KNaLiAu3P2 (R3m)

KNaLiAu3P2 was modelled from KNa2Au3P2 (R-3m; itself a constructed crystal) by replacing 50% of the Na by Li in an ordered pattern.

Method
The geometry is from PBEsol (VASP, 520 eV cutoff) under symmetry constraints. Values from the machine-learned potential SevenNet-0+D3(BJ), r2SCAN (GPAW) and OFR2 (VASP) follow a separate relaxation.

Computing times, on virtual CPUs of a shared Intel Xeon server
Method | k-points | One run
PBEsol (VASP) | 5×5×5 | not given
r2SCAN (GPAW) | 5×5×5 | 4.1 min on 2 CPUs
OFR2 (VASP) | 5×5×5 | not given
SCAN0 (VASP) | 3×3×3 | not given
HSE06 (Quantum ESPRESSO) | 3×3×3 | not given
SevenNet-0+D3(BJ) | n/a | under 1 s on 1 CPU
One run is the wall time to compute the 8-atom cell from scratch, at fixed geometry with those k-points, plus any analysis of its bands, orbitals and charges, which differs between methods.

A machine-learned potential finds that this structure, once disturbed, distorts and gains at least 29 meV per atom. The formation energy's elemental references include orthorhombic P. OFR2 is an orbital-free form of r2SCAN, made for metals, which takes the density's Laplacian in place of the kinetic energy density. OFR2 typically makes a semiconductor's gap 1.0 eV too narrow.

Structure
The crystal is trigonal (R3m). Its primitive cell in fractional coordinates:
a, b, c = 6.92, 6.92, 6.92 Å; α, β, γ = 49.11°, 49.11°, 49.11°
Li 0.4071 0.4071 0.4071
Na 0.5838 0.5838 0.5838
P 0.2644 0.2644 0.2644
P 0.7397 0.7397 0.7397
K 0.0015 0.0015 0.0015
Au 0.0013 0.0013 0.5008
Au 0.5008 0.0013 0.0013
Au 0.0013 0.5008 0.0013

Properties
Property | PBEsol | SevenNet-0+D3(BJ) | r2SCAN | OFR2
Band gap (eV) | 0.05 | n/a | 0.48 | 0.18
Formation energy (eV/atom) | −0.407 | −0.409 | −0.483 | −0.429
Volume per atom (Å³) | 21.74 | 21.30 | 22.63 | 21.67
Harmonic-mean electron mass (m_e) | n/a | n/a | 0.255 | n/a
Harmonic-mean hole mass (m_e) | n/a | n/a | 0.23 | n/a

Stability
At 0 K, PBEsol finds it unstable against strain.